Relaxed structures from a DFT study of these cases:
- an O vacancy with added H near the interface of amorphous SiO2 on amorphous InGaZnO4 (model 2)
- an O vacancy near the interface of amorphous SiO2 on amorphous InGaZnO4 (model 2)

They can include metastable forms and reference structures, such as a clean host or a free molecule. Learned potentials proposed many of the starting structures, and made any amorphous part.

A periodic cell (Ga20HIn20O149Si35Zn20, net moment 1 μB), relaxed in r2SCAN:
245
Lattice="11 0 0 0 11 0 0 0 26.7144" pbc="T T T"
O 4.728 3.121 0.034
O 3.468 9.182 0.005
In 8.463 5.602 0.109
O 6.859 1.313 0.156
Zn 8.803 0.944 0.257
In 0.021 8.765 0.3
O 7.257 3.82 0.483
Zn 0.217 3.473 0.617
O 6.863 6.882 0.663
O 6.734 9.402 0.9
O 9.685 10.369 0.925
Ga 2.449 10.535 0.876
Zn 5.77 0.041 1.015
Zn 2.744 7.58 1.24
O 9.714 7.577 1.307
O 1.453 0.966 1.4
O 9.691 2.313 1.358
Zn 2.646 2.41 1.642
O 4.023 6.245 1.681
O 4.081 0.088 1.802
O 1.492 9.228 1.81
O 9.01 5.189 2.101
Zn 10.643 0.701 2.244
O 0.89 4.411 2.223
In 8.451 9.143 2.286
Zn 10.817 6.249 2.363
In 8.067 3.292 2.505
In 5.809 6.594 2.552
O 1.57 6.921 2.892
O 3.447 3.258 3.075
In 2.848 5.252 3.181
O 6.668 1.979 3.328
O 7.508 7.585 3.46
Ga 4.539 10.273 3.459
O 8.96 10.819 3.453
O 6.774 5.011 3.659
Ga 1.676 8.608 3.659
O 3.567 8.748 3.716
O 6.359 10.172 3.711
Ga 8.513 5.871 3.836
O 0.311 1.556 3.96
Zn 4.89 2.407 4.036
In 0.197 3.592 3.988
Ga 7.399 0.63 4.417
O 9.185 3.906 4.364
O 4.455 6.224 4.412
O 10.131 6.564 4.377
O 3.906 0.629 4.544
Zn 1.983 0.861 4.559
O 0.97 10.035 4.626
Zn 10.16 0.088 5.04
Zn 6.895 8.629 5.117
O 1.625 4.691 5.157
Ga 5.767 5.127 5.328
Ga 3.741 7.675 5.454
O 8.716 1.298 5.617
O 4.625 3.611 5.632
O 1.811 7.789 5.551
O 5.069 8.965 5.969
In 0.272 6.34 6.145
O 6.654 6.709 6.145
O 8.339 9.523 6.06
O 6.253 0.946 6.209
Ga 2.835 3.646 6.183
O 2.304 1.854 6.288
In 9.023 3.22 6.418
O 7.072 4.207 6.422
Ga 1.117 9.476 6.487
In 4.435 10.981 6.547
O 0.016 10.988 6.883
O 3.972 6.655 7.046
O 9.563 5.3 7.115
Zn 7.937 0.374 7.27
Zn 6.157 2.674 7.279
Ga 7.749 5.779 7.343
O 2.724 9.897 7.266
O 10.88 3.018 7.42
O 10.886 8.317 7.449
Ga 0.877 1.486 7.475
Zn 5.569 7.705 7.525
Ga 9.056 8.815 7.565
O 2.838 4.106 7.946
O 8.053 2.245 8.135
O 1.071 6.09 8.216
Ga 2.975 5.951 8.399
O 8.212 7.391 8.371
O 4.446 0.618 8.591
Zn 10.964 4.519 8.659
O 8.399 10.114 8.768
Zn 3.359 2.49 8.899
O 5.425 3.055 9.023
O 1.679 1.428 9.125
O 7.197 5.235 9.091
O 5.425 8.756 9.051
Ga 0.666 7.809 9.25
In 3.531 9.717 9.197
O 2.581 7.741 9.571
Ga 8.608 2.692 9.816
O 4.18 5.759 9.838
Ga 8.712 6.173 9.844
Ga 5.657 4.64 9.941
O 0.525 9.578 10.034
Zn 9.849 10.562 10.015
O 9.973 1.5 10.162
O 9.501 4.379 10.163
O 10.326 7.075 10.264
In 7.046 8.951 10.297
In 5.296 1.334 10.443
Ga 0.695 1.994 10.554
O 3.708 2.635 10.876
O 1.052 3.8 10.89
O 7.372 2.151 11.12
O 3.492 10.6 11.08
Ga 3.695 7.081 11.155
O 7.877 7.125 11.205
O 6.107 10.613 11.338
O 8.748 9.744 11.525
Ga 2.755 3.905 11.694
O 5.904 4.739 11.777
In 1.565 10.114 11.764
Zn 10.588 4.673 11.935
O 5.296 7.861 11.889
O 0.895 1.095 12.133
O 2.981 5.685 12.263
In 9.656 7.947 12.271
O 2.701 8.27 12.305
In 7.661 0.401 12.443
Zn 6.915 3.382 12.689
In 6.681 6.417 12.796
In 4.406 9.649 12.766
O 10.77 6.297 12.884
Zn 1.457 7.049 13.189
O 0.296 9.065 13.331
O 6.196 1.819 13.506
O 2.617 3.413 13.471
O 10.335 3.448 13.634
O 8.069 4.728 13.561
O 2.431 10.502 13.829
O 8.963 0.71 13.909
In 0.966 2.102 13.92
O 8.155 7.595 13.862
O 5.573 10.466 14.235
In 3.468 5.096 14.286
O 5.279 6.237 14.453
Si 1.13 9.861 14.512
Si 9.166 4.083 14.594
Si 5.615 0.986 14.78
O 0.162 0.073 15.04
O 2.161 6.51 15.112
Si 9.523 10.979 15.199
O 4.174 1.565 15.271
Si 8.156 8.11 15.394
O 8.983 9.484 15.409
O 8.294 3.026 15.473
Si 5.29 7.258 15.747
O 4.011 8.25 15.664
O 1.646 2.472 15.774
O 9.846 5.005 15.767
O 6.59 8.174 15.838
O 1.422 8.923 15.791
O 6.6 1.133 16.077
Si 2.505 7.772 16.086
Si 3.176 2.438 16.169
O 3.867 4.019 16.195
Si 7.974 1.855 16.531
O 8.823 7.208 16.542
O 9.189 0.791 16.552
O 5.084 6.252 17.006
Si 9.387 5.812 17.092
Si 4.639 4.773 17.467
O 3.189 2 17.719
O 2.523 7.513 17.672
O 5.909 3.915 17.884
O 7.933 2.415 18.048
O 8.257 5.046 17.968
O 10.576 6.147 18.141
O 0.762 0.793 18.306
Si 7.377 3.832 18.561
O 3.638 4.844 18.71
Si 1.998 1.788 18.781
O 9.819 9.765 19.046
Si 2.514 7.921 19.235
O 1.341 3.176 19.294
Si 10.779 0.063 19.381
O 2.911 9.46 19.514
Si 10.808 6.553 19.694
O 1.051 7.569 19.8
O 2.806 1.076 19.998
O 9.787 1.165 20.067
O 3.55 7.043 20.089
O 7.303 3.873 20.175
Si 3.767 5.458 20.211
O 9.589 7.445 20.326
Si 9.155 9.007 20.363
O 0.095 5.175 20.522
O 0.8 10.54 20.542
Si 2.404 10.612 20.542
O 7.532 9.041 20.612
Si 1.204 3.99 20.689
O 5.246 5.34 20.796
O 2.628 4.69 21.07
Si 6.479 4.518 21.422
O 7.498 0.561 21.472
Si 9.116 0.668 21.458
O 9.564 10.061 21.594
O 0.846 2.89 21.833
Si 6.985 10.034 21.802
O 5.39 9.953 21.881
O 2.924 10.494 22.051
O 7.443 5.493 22.258
O 5.793 3.404 22.356
O 9.622 1.655 22.631
Si 4.307 10.677 22.846
O 4.798 1.176 23.132
Si 0.128 2.131 23.06
O 8.863 7.498 23.276
O 7.493 9.714 23.328
O 9.761 5.081 23.432
Si 8.382 5.941 23.499
O 0.758 0.728 23.636
Si 5.188 2.653 23.634
Si 8.62 8.857 24.096
O 0.16 3.127 24.321
O 3.835 3.268 24.31
O 1.15 5.643 24.335
O 10.026 9.656 24.342
O 4.107 10.011 24.293
Si 10.842 4.701 24.558
O 3.045 7.597 24.579
O 6.361 2.721 24.769
Si 0.02 10.868 24.806
O 7.697 5.762 24.92
Si 2.199 6.408 25.311
Si 3.992 8.732 25.252
H 10.07 0.874 25.456
O 5.498 8.179 25.478
O 8.104 8.515 25.601
Si 3.459 3.72 25.841
O 3.317 5.335 25.803
O 1.051 10.216 25.856
O 10.326 4.777 26.101
Si 6.304 2.802 26.391
O 1.39 7.088 26.548
Si 6.755 8.224 26.476
O 2.141 3.125 26.555

A periodic cell (Ga20HIn20O149Si35Zn20, net moment 1 μB), relaxed in r2SCAN:
245
Lattice="11 0 0 0 11 0 0 0 26.7144" pbc="T T T"
In 8.262 5.719 0.014
In 10.975 9.03 0.072
O 6.777 1.396 0.151
O 3.573 9.02 0.165
Zn 8.649 1.032 0.425
O 7.196 3.891 0.522
O 6.666 6.903 0.73
O 6.856 9.499 0.817
Zn 5.746 0.035 0.928
O 9.75 10.614 0.914
Zn 10.512 3.965 0.989
Ga 2.532 10.496 1.121
Zn 2.642 7.539 1.238
O 9.731 7.9 1.369
O 9.481 2.398 1.566
O 3.945 6.224 1.687
Zn 2.292 2.568 1.771
O 1.426 9.167 1.8
O 4.17 0.025 1.852
O 9.094 5.294 1.995
O 1.587 0.85 2.098
O 1.01 4.088 2.168
In 8.455 9.259 2.316
Zn 10.568 0.8 2.391
Zn 10.678 6.671 2.443
In 7.874 3.401 2.598
In 5.693 6.676 2.606
O 1.497 6.853 2.943
O 3.527 3.322 2.967
In 2.844 5.251 3.215
O 6.588 1.983 3.371
O 7.472 7.618 3.442
Ga 4.572 10.238 3.516
O 8.933 10.901 3.482
O 6.745 5.056 3.614
Ga 1.637 8.602 3.647
O 3.539 8.732 3.699
O 6.389 10.165 3.733
Ga 8.48 5.946 3.821
Zn 4.8 2.387 4.022
In 0.142 3.664 4.042
O 0.153 1.646 4.192
Zn 1.913 0.837 4.275
O 9.122 4.041 4.352
O 4.44 6.251 4.428
O 10.061 6.685 4.417
O 3.856 0.617 4.508
Ga 7.343 0.667 4.463
O 0.916 10.033 4.607
Zn 10.086 0.105 5.125
Zn 6.892 8.651 5.129
O 1.623 4.715 5.156
Ga 5.738 5.138 5.329
Ga 3.711 7.711 5.468
O 1.787 7.805 5.545
O 4.595 3.627 5.615
O 8.64 1.347 5.656
O 5.028 9.017 5.948
O 6.643 6.737 6.12
O 8.341 9.563 6.052
O 6.187 0.954 6.224
Ga 2.809 3.629 6.183
In 0.243 6.375 6.165
O 2.34 1.822 6.259
In 9.01 3.256 6.425
O 7.043 4.233 6.407
In 4.308 0.074 6.532
Ga 1.087 9.5 6.467
O 10.98 10.987 6.915
O 3.967 6.676 7.04
O 9.542 5.318 7.115
Zn 7.871 0.409 7.303
Zn 6.131 2.697 7.266
Ga 7.731 5.81 7.328
O 2.689 9.893 7.267
Ga 0.883 1.497 7.412
O 10.895 3.045 7.377
O 10.868 8.327 7.439
Zn 5.558 7.75 7.497
Ga 9.045 8.849 7.562
O 2.817 4.118 7.939
O 8.03 2.286 8.137
O 1.062 6.102 8.213
Ga 2.967 5.965 8.387
O 8.197 7.418 8.354
O 4.416 0.633 8.592
Zn -0.001 4.502 8.676
O 8.371 10.137 8.765
Zn 3.338 2.497 8.889
O 5.407 3.068 9.013
O 5.415 8.762 9.044
O 1.654 1.441 9.084
O 7.185 5.256 9.07
Ga 0.658 7.823 9.238
In 3.529 9.722 9.183
O 2.572 7.751 9.558
Ga 8.59 2.71 9.819
O 4.173 5.768 9.821
Ga 8.708 6.184 9.819
Ga 5.651 4.652 9.925
O 0.505 9.587 10.02
Zn 9.831 10.577 10.007
O 9.952 1.513 10.152
O 9.487 4.391 10.15
O 10.318 7.084 10.245
In 7.031 8.954 10.293
In 5.278 1.345 10.437
Ga 0.681 1.995 10.52
O 1.034 3.812 10.837
O 3.683 2.633 10.86
O 7.354 2.159 11.113
Ga 3.692 7.088 11.138
O 3.486 10.602 11.066
O 7.871 7.128 11.182
O 6.093 10.622 11.322
O 8.733 9.746 11.512
Ga 2.732 3.914 11.661
In 1.56 10.118 11.739
O 5.898 4.74 11.759
Zn 10.573 4.678 11.913
O 5.295 7.867 11.872
O 0.893 1.101 12.099
O 2.971 5.686 12.237
In 9.652 7.952 12.248
O 2.697 8.271 12.286
In 7.643 0.403 12.434
Zn 6.91 3.389 12.683
In 6.681 6.418 12.771
In 4.396 9.65 12.755
O 10.764 6.3 12.86
Zn 1.456 7.039 13.159
O 0.293 9.071 13.298
O 2.595 3.413 13.434
O 6.179 1.827 13.492
O 8.071 4.736 13.54
O 10.336 3.46 13.607
O 8.155 7.588 13.834
O 2.435 10.502 13.801
O 8.982 0.717 13.865
In 0.952 2.1 13.89
O 5.587 10.466 14.209
In 3.469 5.079 14.255
O 5.28 6.22 14.419
Si 1.134 9.857 14.481
Si 9.17 4.092 14.573
Si 5.608 0.983 14.763
O 0.17 0.069 15.01
O 2.163 6.497 15.071
Si 9.53 10.976 15.156
O 4.16 1.539 15.255
O 8.298 3.022 15.432
Si 8.16 8.107 15.364
O 8.977 9.486 15.358
O 4.019 8.236 15.617
O 1.631 2.463 15.743
Si 5.295 7.242 15.711
O 9.85 5.007 15.753
O 6.595 8.156 15.81
O 1.429 8.912 15.752
Si 2.512 7.76 16.04
O 6.601 1.135 16.052
Si 3.157 2.417 16.145
O 3.862 3.994 16.158
O 9.195 0.782 16.508
Si 7.986 1.847 16.489
O 8.845 7.221 16.512
O 5.088 6.23 16.965
Si 9.39 5.824 17.076
Si 4.643 4.75 17.422
O 2.533 7.494 17.62
O 3.161 1.974 17.691
O 5.912 3.886 17.834
O 8.24 5.054 17.92
O 7.969 2.408 18.002
O 10.559 6.162 18.146
O 0.739 0.802 18.422
Si 7.388 3.817 18.502
O 3.634 4.831 18.657
Si 2.014 1.784 18.805
Si 2.56 7.923 19.177
O 1.387 3.188 19.302
O 9.849 9.792 19.254
O 2.974 9.464 19.42
Si 10.846 0.059 19.567
Si 10.843 6.558 19.696
O 1.11 7.552 19.767
O 2.88 1.082 19.99
O 3.632 7.058 20.005
O 7.324 3.822 20.111
Si 3.791 5.468 20.146
O 9.926 1.131 20.389
O 9.661 7.426 20.406
O 0.116 5.174 20.511
Si 2.55 10.592 20.515
Si 9.274 8.987 20.588
O 0.952 10.499 20.627
Si 1.25 4.025 20.679
O 5.252 5.261 20.729
O 2.651 4.763 21.041
O 7.685 9.054 20.963
Si 6.476 4.433 21.346
Si 9.409 0.556 21.823
O 9.823 9.943 21.838
O 0.957 2.95 21.85
O 7.79 0.521 21.957
O 3.191 10.421 21.96
O 5.835 3.256 22.249
O 7.385 5.444 22.181
Si 7.244 9.992 22.244
O 5.654 9.884 22.343
O 10.082 1.448 22.985
Si 4.379 10.597 23.017
Si 0.478 2.244 23.203
O 4.799 1.115 23.36
O 9.607 4.89 23.42
O 8.863 7.327 23.358
Si 8.263 5.816 23.478
Si 5.25 2.637 23.601
O 7.845 9.649 23.719
O 1.494 1.201 23.95
O 3.906 3.391 24.173
O 0.916 5.925 24.286
O 0.389 3.359 24.368
Si 8.892 8.59 24.373
O 3.881 9.904 24.38
Si 10.748 4.825 24.539
O 6.392 2.793 24.753
O 7.476 5.569 24.838
O 3.188 7.341 24.802
O 10.315 9.123 24.837
Si 2.019 6.372 25.39
O 5.591 8.306 25.412
Si 4.001 8.638 25.373
Si 1.333 1.188 25.577
Si 3.415 3.541 25.707
O 8.176 8.067 25.772
O 2.704 4.964 25.937
H 10.972 1.573 26.001
O 10.164 4.915 26.065
O 2.37 2.345 26.227
O 1.625 10.743 26.21
Si 6.272 2.893 26.37
Si 6.746 8.23 26.513
O 1.268 7.156 26.584
O 4.697 3.225 26.673

A periodic cell (Ga20HIn20O149Si35Zn20, charge +1), relaxed in r2SCAN:
245
Lattice="11 0 0 0 11 0 0 0 26.7144" pbc="T T T"
O 3.474 9.186 0.029
O 4.702 3.108 0.058
In 8.432 5.554 0.1
O 6.843 1.3 0.176
Zn 8.794 0.96 0.264
In 0.002 8.779 0.314
O 7.229 3.801 0.516
Zn 0.223 3.473 0.622
O 6.867 6.864 0.68
O 6.722 9.378 0.922
O 9.672 10.389 0.944
Ga 2.425 10.54 0.876
Zn 5.735 0.002 0.968
Zn 2.737 7.592 1.244
O 9.681 2.325 1.381
O 9.722 7.621 1.381
O 1.456 0.971 1.457
Zn 2.673 2.403 1.647
O 4.024 6.262 1.691
O 4.072 0.103 1.803
O 1.483 9.233 1.823
O 9.002 5.198 2.102
O 0.883 4.429 2.231
Zn 10.635 0.712 2.262
In 8.441 9.164 2.303
Zn 10.819 6.262 2.365
In 8.062 3.301 2.526
In 5.809 6.599 2.559
O 1.573 6.928 2.908
O 3.436 3.27 3.095
In 2.846 5.264 3.182
O 6.668 2.005 3.369
O 7.498 7.598 3.473
Ga 4.535 10.293 3.459
O 8.951 10.831 3.474
O 6.778 5.026 3.672
Ga 1.675 8.621 3.663
O 3.565 8.767 3.731
O 6.352 10.186 3.728
Ga 8.511 5.89 3.831
O 0.298 1.571 3.987
In 0.194 3.602 3.985
Zn 4.883 2.422 4.056
Ga 7.39 0.641 4.44
O 9.19 3.908 4.371
O 4.453 6.237 4.413
O 10.129 6.56 4.388
O 3.9 0.641 4.553
Zn 1.975 0.87 4.565
O 0.968 10.044 4.633
Zn 10.15 0.095 5.059
Zn 6.887 8.642 5.131
O 1.607 4.697 5.164
Ga 5.76 5.141 5.338
Ga 3.736 7.688 5.459
O 8.709 1.307 5.638
O 4.611 3.633 5.641
O 1.802 7.795 5.558
O 5.065 8.973 5.981
O 8.339 9.53 6.064
O 6.246 0.955 6.222
Ga 2.822 3.662 6.195
In 0.261 6.353 6.16
O 6.646 6.716 6.151
O 2.297 1.87 6.29
In 9.018 3.231 6.428
O 7.068 4.213 6.422
Ga 1.113 9.485 6.493
In 4.432 10.986 6.556
O 0.016 10.998 6.888
O 3.965 6.659 7.041
O 9.558 5.307 7.104
Zn 7.935 0.387 7.292
Zn 6.159 2.685 7.291
Ga 7.748 5.787 7.344
O 2.722 9.904 7.269
O 10.88 3.034 7.417
O 10.878 8.327 7.448
Ga 0.872 1.498 7.479
Zn 5.562 7.706 7.534
Ga 9.045 8.825 7.577
O 2.825 4.123 7.955
O 8.047 2.259 8.145
O 1.059 6.096 8.211
Ga 2.966 5.972 8.404
O 8.209 7.391 8.367
O 4.442 0.625 8.596
Zn 10.977 4.514 8.687
O 8.387 10.12 8.776
Zn 3.35 2.505 8.907
O 5.411 3.068 9.023
O 1.676 1.438 9.124
O 7.193 5.239 9.086
O 5.418 8.764 9.052
In 3.526 9.725 9.204
Ga 0.653 7.82 9.255
O 2.567 7.748 9.559
Ga 8.601 2.693 9.832
O 4.183 5.781 9.832
Ga 8.704 6.176 9.848
Ga 5.652 4.652 9.943
O 0.504 9.585 10.038
Zn 9.821 10.568 10.044
O 9.973 1.504 10.151
O 9.494 4.382 10.161
O 10.315 7.08 10.26
In 7.016 8.947 10.329
In 5.293 1.352 10.448
Ga 0.692 1.994 10.559
O 3.701 2.643 10.878
O 1.044 3.808 10.872
O 7.36 2.15 11.124
O 3.473 10.599 11.083
Ga 3.695 7.081 11.165
O 7.866 7.123 11.206
O 6.083 10.626 11.331
O 8.717 9.742 11.537
Ga 2.741 3.906 11.7
O 5.907 4.746 11.771
In 1.549 10.114 11.767
Zn 10.581 4.669 11.945
O 5.296 7.878 11.887
O 0.892 1.1 12.136
O 2.985 5.681 12.266
In 9.644 7.948 12.281
O 2.692 8.265 12.297
In 7.612 0.39 12.482
Zn 6.916 3.39 12.695
In 6.675 6.418 12.808
In 4.378 9.652 12.784
O 10.768 6.302 12.873
Zn 1.454 7.047 13.201
O 0.288 9.067 13.323
O 6.172 1.841 13.509
O 2.591 3.415 13.471
O 10.328 3.457 13.634
O 8.069 4.737 13.554
O 2.429 10.488 13.826
O 8.965 0.716 13.894
In 0.946 2.102 13.932
O 8.149 7.596 13.863
O 5.594 10.483 14.21
In 3.454 5.085 14.302
O 5.265 6.234 14.446
Si 1.121 9.858 14.513
Si 9.159 4.092 14.599
Si 5.604 0.997 14.785
O 0.156 0.076 15.029
O 2.153 6.51 15.112
Si 9.514 10.986 15.192
O 4.156 1.549 15.277
Si 8.149 8.114 15.397
O 8.969 9.493 15.396
O 8.283 3.031 15.464
Si 5.279 7.254 15.744
O 4.003 8.249 15.652
O 1.637 2.469 15.78
O 9.835 5.013 15.771
O 6.58 8.169 15.83
O 1.41 8.918 15.788
O 6.595 1.142 16.075
Si 2.499 7.773 16.09
Si 3.164 2.427 16.182
O 3.86 4.007 16.199
O 9.184 0.801 16.542
Si 7.969 1.865 16.532
O 8.823 7.219 16.544
O 5.068 6.245 16.998
Si 9.376 5.82 17.101
Si 4.629 4.768 17.473
O 3.178 1.991 17.73
O 2.523 7.521 17.674
O 5.898 3.912 17.893
O 7.934 2.425 18.047
O 8.236 5.057 17.966
O 10.561 6.146 18.155
O 0.757 0.785 18.328
Si 7.37 3.837 18.567
O 3.625 4.843 18.712
Si 1.993 1.78 18.801
O 9.814 9.762 19.078
Si 2.511 7.922 19.241
O 1.336 3.169 19.31
Si 10.778 0.058 19.409
O 2.908 9.459 19.526
Si 10.804 6.55 19.709
O 1.048 7.566 19.802
O 2.807 1.072 20.016
O 9.786 1.162 20.097
O 3.548 7.04 20.091
O 7.301 3.873 20.182
Si 3.761 5.455 20.215
O 9.591 7.44 20.355
Si 9.158 9.002 20.397
O 0.093 5.172 20.536
O 0.801 10.538 20.57
Si 2.405 10.607 20.56
Si 1.202 3.988 20.702
O 7.537 9.034 20.657
O 5.241 5.333 20.796
O 2.626 4.688 21.08
Si 6.475 4.52 21.426
O 7.502 0.558 21.512
Si 9.119 0.664 21.489
O 9.57 10.057 21.631
Si 6.995 10.03 21.843
O 0.849 2.892 21.854
O 5.401 9.947 21.928
O 2.929 10.487 22.069
O 7.436 5.504 22.26
O 5.796 3.413 22.376
O 9.628 1.65 22.664
Si 4.306 10.678 22.87
Si 0.134 2.132 23.079
O 4.786 1.182 23.156
O 8.874 7.492 23.308
O 7.511 9.717 23.372
O 9.741 5.064 23.45
Si 8.37 5.939 23.504
Si 5.179 2.661 23.645
O 0.766 0.731 23.667
Si 8.636 8.85 24.128
O 0.167 3.128 24.345
O 3.827 3.281 24.326
O 4.104 10.017 24.323
O 1.128 5.656 24.355
O 10.049 9.638 24.405
Si 10.83 4.699 24.57
O 3.038 7.598 24.61
O 6.344 2.722 24.794
Si 0.028 10.878 24.836
O 7.672 5.757 24.923
Si 2.178 6.414 25.331
Si 3.993 8.732 25.271
H 10.065 0.88 25.479
O 5.497 8.172 25.499
O 8.117 8.498 25.635
O 3.281 5.331 25.84
Si 3.439 3.717 25.854
O 1.058 10.247 25.907
O 10.313 4.774 26.118
Si 6.279 2.786 26.412
Si 6.758 8.205 26.489
O 2.127 3.108 26.573
O 1.367 7.103 26.567

A periodic cell (Ga20HIn20O149Si35Zn20, charge +1), relaxed in r2SCAN:
245
Lattice="11 0 0 0 11 0 0 0 26.7144" pbc="T T T"
Zn 8.743 1.291 0.226
O 3.563 9.083 0.183
O 6.83 1.544 0.267
O 7.53 3.91 0.461
Zn 5.731 0.165 0.844
O 6.711 7.024 0.785
O 6.896 9.627 0.822
Zn 10.585 4.02 0.888
Ga 2.509 10.565 1.099
Zn 2.662 7.594 1.233
O 9.761 8.229 1.406
O 9.578 2.439 1.595
Zn 2.382 2.654 1.588
O 3.931 6.241 1.696
O 4.195 0.051 1.839
O 1.476 9.2 1.835
O 9.153 5.483 1.994
O 1.624 0.919 2.137
O 1.014 4.172 2.132
Zn 10.658 6.848 2.417
Zn 10.708 0.99 2.466
In 8.286 9.272 2.468
In 7.939 3.428 2.572
In 5.682 6.666 2.6
O 1.477 6.904 2.959
O 3.298 3.289 3.163
In 2.803 5.293 3.196
O 9.237 10.924 3.161
O 6.572 2.108 3.415
O 7.415 7.641 3.508
Ga 4.632 10.271 3.48
O 6.784 5.076 3.585
Ga 1.692 8.665 3.641
O 3.622 8.754 3.703
O 6.494 10.261 3.749
Ga 8.514 5.974 3.802
Zn 4.763 2.474 4.002
In 0.202 3.73 3.981
Zn 1.992 0.929 4.245
O 0.216 1.743 4.307
O 9.177 4.072 4.303
O 4.456 6.257 4.42
O 10.047 6.771 4.43
O 3.946 0.639 4.507
Ga 7.16 0.824 4.601
O 0.994 10.104 4.612
Zn 10.094 0.078 5.027
O 1.604 4.776 5.186
Zn 6.897 8.662 5.221
Ga 5.764 5.157 5.317
Ga 3.744 7.741 5.46
O 1.82 7.85 5.531
O 8.651 1.331 5.562
O 4.622 3.667 5.648
O 5.061 9.054 5.968
O 8.428 9.576 5.984
O 6.638 6.738 6.134
Ga 2.818 3.672 6.176
In 0.264 6.428 6.153
O 6.195 0.993 6.28
O 2.412 1.844 6.273
In 9.066 3.261 6.368
O 7.103 4.237 6.352
In 4.284 0.124 6.548
Ga 1.106 9.548 6.454
O 10.966 0.021 6.874
O 9.578 5.325 7.043
O 3.967 6.703 7.028
Zn 7.959 0.448 7.318
Zn 6.166 2.768 7.285
O 10.926 3.064 7.342
Ga 7.778 5.815 7.297
O 2.697 9.923 7.279
Ga 0.902 1.509 7.373
O 10.9 8.357 7.419
Zn 5.557 7.735 7.527
Ga 9.079 8.869 7.536
O 2.819 4.152 7.936
O 8.075 2.314 8.092
O 1.064 6.126 8.196
O 8.24 7.42 8.303
Ga 2.969 6.001 8.385
O 4.429 0.654 8.6
Zn 0.044 4.501 8.672
O 8.391 10.144 8.732
Zn 3.341 2.522 8.877
O 5.42 3.097 9.011
O 7.2 5.273 9.029
O 5.428 8.782 9.043
O 1.662 1.459 9.05
Ga 0.664 7.847 9.232
In 3.541 9.742 9.193
O 2.576 7.769 9.544
Ga 8.602 2.723 9.803
O 4.202 5.812 9.799
Ga 8.717 6.202 9.801
Ga 5.669 4.686 9.914
O 0.504 9.607 10.011
Zn 9.819 10.583 10.021
O 9.962 1.521 10.109
O 9.499 4.407 10.111
O 10.316 7.11 10.227
In 7.006 8.956 10.334
In 5.284 1.379 10.446
Ga 0.691 1.994 10.494
O 3.68 2.652 10.841
O 1.035 3.821 10.795
O 7.361 2.171 11.091
Ga 3.703 7.093 11.146
O 3.478 10.608 11.071
O 7.866 7.128 11.165
O 6.084 10.649 11.306
O 8.713 9.749 11.503
Ga 2.722 3.92 11.656
O 5.919 4.756 11.737
In 1.552 10.119 11.739
Zn 10.577 4.678 11.901
O 5.308 7.893 11.866
O 0.89 1.107 12.075
O 2.988 5.685 12.228
In 9.648 7.955 12.248
O 2.7 8.269 12.277
In 7.607 0.406 12.458
Zn 6.92 3.402 12.679
O 10.774 6.307 12.83
In 6.683 6.422 12.782
In 4.371 9.654 12.776
Zn 1.458 7.047 13.18
O 0.297 9.063 13.29
O 2.566 3.416 13.418
O 6.14 1.853 13.469
O 8.082 4.761 13.51
O 10.335 3.484 13.586
O 9.006 0.732 13.82
O 8.156 7.595 13.825
O 2.431 10.495 13.79
In 0.925 2.098 13.875
O 5.605 10.487 14.179
In 3.447 5.066 14.27
O 5.267 6.204 14.41
Si 1.131 9.851 14.481
Si 9.168 4.112 14.56
Si 5.588 1.003 14.754
O 0.161 0.063 14.99
O 2.159 6.503 15.074
Si 9.52 10.991 15.132
O 4.132 1.521 15.262
O 8.93 9.517 15.323
O 8.275 3.024 15.369
Si 8.165 8.108 15.362
O 4.023 8.225 15.622
O 1.602 2.444 15.722
Si 5.286 7.209 15.721
O 1.433 8.912 15.749
O 9.831 5.004 15.761
O 6.603 8.101 15.82
O 6.595 1.154 16.025
Si 2.513 7.76 16.06
Si 3.119 2.397 16.154
O 3.824 3.973 16.151
O 9.19 0.81 16.473
Si 7.979 1.872 16.458
O 8.916 7.257 16.492
O 5.043 6.194 16.961
Si 9.358 5.829 17.084
Si 4.585 4.721 17.438
O 2.523 7.504 17.639
O 3.104 1.98 17.701
O 8.12 5.103 17.837
O 5.844 3.849 17.86
O 7.97 2.453 17.956
O 10.479 6.093 18.219
O 0.73 0.739 18.421
Si 7.346 3.837 18.474
O 3.55 4.8 18.65
Si 1.982 1.737 18.834
Si 2.532 7.875 19.218
O 9.834 9.738 19.269
O 1.323 3.101 19.397
O 2.938 9.408 19.506
Si 10.815 0.024 19.572
Si 10.803 6.501 19.764
O 1.082 7.479 19.781
O 2.883 1.029 19.982
O 3.597 6.99 20.032
O 7.345 3.832 20.081
Si 3.736 5.396 20.158
O 9.857 1.127 20.303
O 9.655 7.409 20.484
O 0.083 5.117 20.583
Si 9.239 8.973 20.62
Si 2.515 10.569 20.563
O 5.211 5.162 20.69
O 0.913 10.508 20.664
Si 1.202 3.948 20.772
O 7.645 9.007 20.988
O 2.619 4.686 21.076
Si 6.461 4.387 21.32
Si 9.254 0.622 21.728
O 7.637 0.51 21.82
O 9.738 10.021 21.827
O 0.928 2.9 21.987
O 3.152 10.457 22.019
O 5.885 3.203 22.241
O 7.33 5.412 22.172
Si 7.192 9.983 22.238
O 5.608 9.821 22.407
O 9.77 1.645 22.859
Si 4.368 10.628 23.045
Si 0.218 2.245 23.281
O 8.585 7.412 23.269
O 4.84 1.129 23.362
O 9.606 5.087 23.418
Si 8.173 5.86 23.457
Si 5.325 2.634 23.626
O 7.867 9.775 23.729
O 0.879 1.028 24.142
O 4.058 3.44 24.254
O 0.997 5.906 24.261
Si 8.845 8.611 24.312
O 0.167 3.376 24.429
O 3.867 10.011 24.445
Si 10.739 4.919 24.527
O 6.527 2.734 24.744
O 10.373 8.818 24.695
O 7.433 5.586 24.847
O 3.182 7.456 24.774
Si 2.087 6.402 25.354
Si 3.996 8.722 25.385
O 5.59 8.393 25.457
Si 0.466 0.788 25.706
Si 3.614 3.664 25.811
O 8.178 8.138 25.774
O 2.852 5.091 25.922
O 9.97 0.207 26.1
O 10.195 5.099 26.071
Si 6.446 3.034 26.335
O 1.426 10.597 26.27
H 0.516 2.041 26.483
O 2.773 2.484 26.472
Si 6.761 8.337 26.533
O 1.304 7.151 26.574
In 0.049 8.92 26.626
O 5.019 3.68 26.687
In 8.293 5.846 26.692
